Relaxed structures: Fm-3m HoAs(100) on Im-3m W(110)

8 cells of HoAs(100) on 19 of W(110), with [011] along [1-1-5]; the film is strained by +1.4% and −0.5% in the plane and +0.1% along its normal. The learned potential PET-MAD placed the film on the substrate, for up to three pairs of terminations. DFT then relaxed up to 6 Å on each side of the interface, with the rest of the substrate held and the rest of the film rigid, and the same atoms of each slab alone.

The interface (32 As, 32 Ho and 114 W atoms), relaxed in r2SCAN+rVV10:
178
Lattice="-6.3832 -5.1584 0 10.0307 -12.8959 0 0 0 35.84" pbc="T T F"
W 4.56 -16.762 6.724
W 0.913 -14.183 6.724
W 3.648 -14.183 6.724
W 6.384 -14.183 6.724
W 0.001 -11.604 6.724
W 2.736 -11.604 6.724
W 5.472 -11.604 6.724
W 8.208 -11.604 6.724
W -0.911 -9.024 6.724
W 1.825 -9.024 6.724
W 4.56 -9.024 6.724
W -4.559 -6.445 6.724
W -1.823 -6.445 6.724
W 0.913 -6.445 6.724
W 3.648 -6.445 6.724
W -2.735 -3.866 6.724
W 0.001 -3.866 6.724
W 2.737 -3.866 6.724
W -0.911 -1.287 6.724
W 2.737 -15.474 8.875
W 5.473 -15.474 8.875
W 1.825 -12.895 8.875
W 4.561 -12.895 8.875
W 7.296 -12.895 8.875
W -1.822 -10.315 8.875
W 0.913 -10.315 8.875
W 3.649 -10.315 8.875
W 6.384 -10.315 8.875
W -2.734 -7.736 8.875
W 0.001 -7.736 8.875
W 2.737 -7.736 8.875
W 5.473 -7.736 8.875
W -6.382 -5.157 8.875
W -3.646 -5.157 8.875
W -0.911 -5.157 8.875
W 1.825 -5.157 8.875
W -1.823 -2.578 8.875
W 0.913 -2.578 8.875
W 4.559 -16.765 11.103
W 0.912 -14.185 11.103
W 3.647 -14.185 11.103
W 6.383 -14.185 11.103
W 0 -11.606 11.103
W 2.736 -11.606 11.103
W 5.471 -11.606 11.103
W 8.207 -11.606 11.103
W -0.912 -9.027 11.103
W 1.824 -9.027 11.103
W 4.559 -9.027 11.103
W -4.559 -6.448 11.103
W -1.824 -6.448 11.103
W 0.912 -6.448 11.103
W 3.647 -6.448 11.103
W -2.736 -3.869 11.103
W 0 -3.869 11.103
W 2.736 -3.869 11.103
W -0.912 -1.29 11.103
W 2.744 -15.475 13.347
W 1.835 -12.904 13.331
W 4.573 -12.892 13.34
W -1.833 -10.318 13.322
W 0.912 -10.317 13.328
W 3.656 -10.316 13.322
W 6.395 -10.316 13.338
W -2.75 -7.741 13.34
W -0.011 -7.729 13.331
W 2.728 -7.74 13.325
W 5.479 -7.735 13.325
W -0.921 -5.158 13.347
W 1.811 -5.159 13.338
W 0.896 -2.574 13.35
W 5.473 -15.472 13.353
W 7.31 -12.901 13.35
W -6.381 -5.158 13.354
W -3.65 -5.161 13.353
W -1.827 -2.58 13.354
W 0.023 -11.61 15.546
W 2.732 -11.599 15.543
W -0.909 -9.034 15.543
W 1.8 -9.023 15.545
W 4.579 -9.008 15.537
W 3.627 -6.466 15.537
W 4.578 -16.754 15.592
W 0.917 -14.158 15.576
W 3.674 -14.174 15.583
W 6.394 -14.165 15.603
W 5.518 -11.598 15.556
W 8.206 -11.6 15.602
W -4.571 -6.468 15.603
W -1.851 -6.459 15.583
W 0.906 -6.474 15.576
W -2.755 -3.879 15.592
W 0.001 -3.874 15.602
W 2.688 -3.876 15.555
W -0.912 -1.289 15.617
W -1.838 -10.324 17.575
W 3.661 -10.309 17.575
W 2.769 -15.375 17.742
W -0.946 -5.257 17.742
W 5.464 -15.493 17.844
W 4.59 -12.857 17.772
W 1.852 -12.822 17.758
W 6.352 -10.265 17.813
W -2.768 -7.776 17.772
W -0.029 -7.811 17.758
W 2.756 -7.741 17.803
W 5.45 -7.733 17.803
W -6.357 -5.165 17.765
W 1.854 -5.209 17.813
W -3.642 -5.14 17.844
W -1.851 -2.572 17.765
W 7.344 -12.81 17.893
W 0.861 -2.664 17.892
W 0.911 -10.316 17.957
As 3.331 -13.696 19.92
As -1.509 -6.937 19.92
As -0.913 -1.289 19.874
As 4.103 -7.737 20.194
As -4.104 -3.868 20.237
As 6.616 -11.131 20.273
As 1.589 -4.343 20.273
Ho 3.724 -10.651 20.397
Ho -1.903 -9.983 20.397
Ho 3.068 -16.544 20.492
Ho 6.209 -13.959 20.48
Ho 0.544 -13.289 20.488
As 0.911 -10.316 20.504
Ho 1.278 -7.345 20.488
Ho -4.387 -6.673 20.48
Ho -1.246 -4.089 20.492
Ho 6.601 -10.99 23.219
As 3.76 -10.676 23.23
Ho 0.911 -10.316 23.243
As -1.938 -9.957 23.23
Ho 4.102 -7.737 23.213
Ho 1.604 -4.484 23.219
Ho -4.105 -3.868 23.235
As 3.074 -16.459 23.279
As 6.259 -13.88 23.274
Ho 3.402 -13.557 23.279
As 0.559 -13.254 23.284
As 1.262 -7.378 23.284
Ho -1.581 -7.075 23.279
As -4.438 -6.752 23.274
As -1.252 -4.173 23.279
Ho -0.913 -1.289 23.304
Ho 3.077 -16.442 26.127
Ho 6.269 -13.863 26.127
As 3.418 -13.54 26.098
Ho 0.569 -13.218 26.127
As 6.61 -10.961 26.098
Ho 3.761 -10.639 26.127
As 0.91 -10.316 26.098
Ho -1.938 -9.994 26.127
As 4.102 -7.737 26.098
Ho 1.253 -7.415 26.127
As -1.597 -7.092 26.098
Ho -4.446 -6.77 26.127
As 1.594 -4.513 26.098
Ho -1.254 -4.191 26.127
As -4.105 -3.868 26.098
As -0.913 -1.289 26.098
Ho 3.416 -13.539 28.924
Ho 6.608 -10.96 28.924
Ho 0.909 -10.315 28.924
Ho 4.1 -7.736 28.924
Ho -1.599 -7.091 28.924
Ho 1.593 -4.512 28.924
Ho -4.107 -3.867 28.924
Ho -0.915 -1.288 28.924
As 3.077 -16.44 29.068
As 6.268 -13.861 29.068
As 0.569 -13.216 29.068
As 3.761 -10.637 29.068
As -1.939 -9.992 29.068
As 1.253 -7.413 29.068
As -4.446 -6.768 29.068
As -1.255 -4.189 29.068

The strained slab of Fm-3m HoAs(100) alone (32 As and 32 Ho atoms), relaxed in r2SCAN+rVV10:
64
Lattice="-6.3832 -5.1584 0 10.0307 -12.8959 0 0 0 22.4" pbc="T T F"
As 3.42 -13.538 6.835
As 6.611 -10.959 6.835
As 0.912 -10.314 6.835
As 4.104 -7.735 6.835
As -1.596 -7.09 6.835
As 1.596 -4.511 6.835
As -4.103 -3.866 6.835
As -0.912 -1.287 6.835
Ho 3.077 -16.44 7
Ho 6.269 -13.861 7
Ho 0.57 -13.216 7
Ho 3.761 -10.637 7
Ho -1.938 -9.992 7
Ho 1.254 -7.413 7
Ho -4.446 -6.768 7
Ho -1.254 -4.189 7
As 3.078 -16.441 9.797
As 6.269 -13.862 9.797
Ho 3.42 -13.54 9.753
As 0.57 -13.217 9.797
Ho 6.611 -10.961 9.753
As 3.762 -10.638 9.797
Ho 0.912 -10.316 9.753
As -1.938 -9.993 9.797
Ho 4.104 -7.737 9.753
As 1.254 -7.414 9.797
Ho -1.596 -7.092 9.753
As -4.445 -6.769 9.797
Ho 1.596 -4.513 9.753
As -1.254 -4.19 9.797
Ho -4.103 -3.868 9.753
Ho -0.912 -1.289 9.753
As 3.42 -13.542 12.637
As 6.611 -10.963 12.637
As 0.912 -10.318 12.637
As 4.104 -7.739 12.637
As -1.596 -7.094 12.637
As 1.596 -4.515 12.637
As -4.103 -3.87 12.637
As -0.912 -1.291 12.637
Ho 3.078 -16.444 12.667
Ho 6.27 -13.864 12.667
Ho 0.571 -13.22 12.667
Ho 3.762 -10.64 12.667
Ho -1.937 -9.996 12.667
Ho 1.255 -7.416 12.667
Ho -4.445 -6.772 12.667
Ho -1.253 -4.192 12.667
Ho 3.418 -13.54 15.464
Ho 6.609 -10.961 15.464
Ho 0.91 -10.316 15.464
Ho 4.102 -7.737 15.464
Ho -1.598 -7.092 15.464
Ho 1.594 -4.513 15.464
Ho -4.105 -3.869 15.464
Ho -0.914 -1.289 15.464
As 3.078 -16.442 15.608
As 6.27 -13.863 15.608
As 0.57 -13.218 15.608
As 3.762 -10.639 15.608
As -1.937 -9.994 15.608
As 1.254 -7.415 15.608
As -4.445 -6.77 15.608
As -1.253 -4.191 15.608
